Relaxed point defects in Ca4SiS2 (Cmcm)

Each is one defect in a periodic cell, named by the atoms that it adds and removes. Nearby atoms may have rearranged, and its site needn't be the most stable one. Unless it was free, the lattice is the bulk crystal's, which may come from another functional.

One S vacancy (Ca40S19Si10), relaxed in r2SCAN:
69
Lattice="-10.3972 -6.608 0 0 -13.216 0 -20.7945 -13.216 13.4521" pbc="T T T"
Ca -8.294 -13.196 0.021
Ca -2.103 -6.588 0.021
Ca -10.397 -19.756 0.101
S -6.203 -14.97 0.861
S -8.325 -8.356 0.874
S -4.194 -8.362 0.861
S -2.072 -1.748 0.874
Ca -12.556 -16.881 1.631
Ca -8.238 -16.881 1.631
Ca -10.397 -10.275 1.628
Ca -6.25 -10.279 1.628
Ca -4.147 -3.671 1.628
Si -10.397 -18.227 3.245
Ca -10.397 -13.723 3.327
Si -12.466 -11.67 3.345
Si -8.329 -11.67 3.345
Ca -12.466 -20.263 3.371
Si -14.567 -18.275 3.384
Ca -14.543 -13.678 3.361
Ca -6.251 -13.678 3.361
Ca -8.328 -7.047 3.371
Si -6.228 -5.059 3.384
Ca -16.643 -16.895 5.097
Ca -12.455 -16.897 5.086
Ca -8.34 -16.897 5.086
Ca -14.549 -10.287 5.097
Ca -10.397 -10.302 5.091
S -16.639 -21.59 5.854
S -18.719 -14.979 5.856
S -14.553 -14.982 5.854
S -10.397 -14.985 5.864
S -12.473 -8.371 5.856
Ca -18.719 -19.837 6.727
Ca -14.556 -19.824 6.712
Ca -16.636 -13.216 6.712
Ca -12.473 -13.229 6.727
Ca -20.794 -13.271 6.833
S -18.719 -24.678 7.594
S -20.794 -18.079 7.597
S -16.636 -18.073 7.594
S -12.473 -18.07 7.594
S -14.556 -11.465 7.594
Ca -22.886 -16.165 8.348
Ca -18.703 -16.165 8.348
Ca -20.794 -22.766 8.37
Ca -16.636 -22.761 8.35
Ca -14.556 -16.153 8.35
Si -20.794 -14.772 10.032
Si -24.951 -27.989 10.092
Ca -22.874 -25.976 10.097
Si -22.874 -21.389 10.095
Si -18.715 -21.389 10.095
Ca -24.954 -19.377 10.088
Ca -20.794 -19.385 10.1
Ca -16.635 -19.377 10.088
Si -16.638 -14.773 10.092
Ca -18.715 -12.76 10.097
Ca -27.029 -29.362 11.822
Ca -24.957 -22.754 11.822
Ca -22.857 -16.13 11.823
Ca -18.732 -16.13 11.823
Ca -20.794 -22.713 11.885
S -29.11 -31.266 12.585
S -27.036 -24.668 12.58
S -22.876 -24.658 12.585
S -24.95 -18.06 12.58
S -20.794 -18.077 12.593
Ca -24.946 -26.432 13.441
Ca -27.04 -19.824 13.441
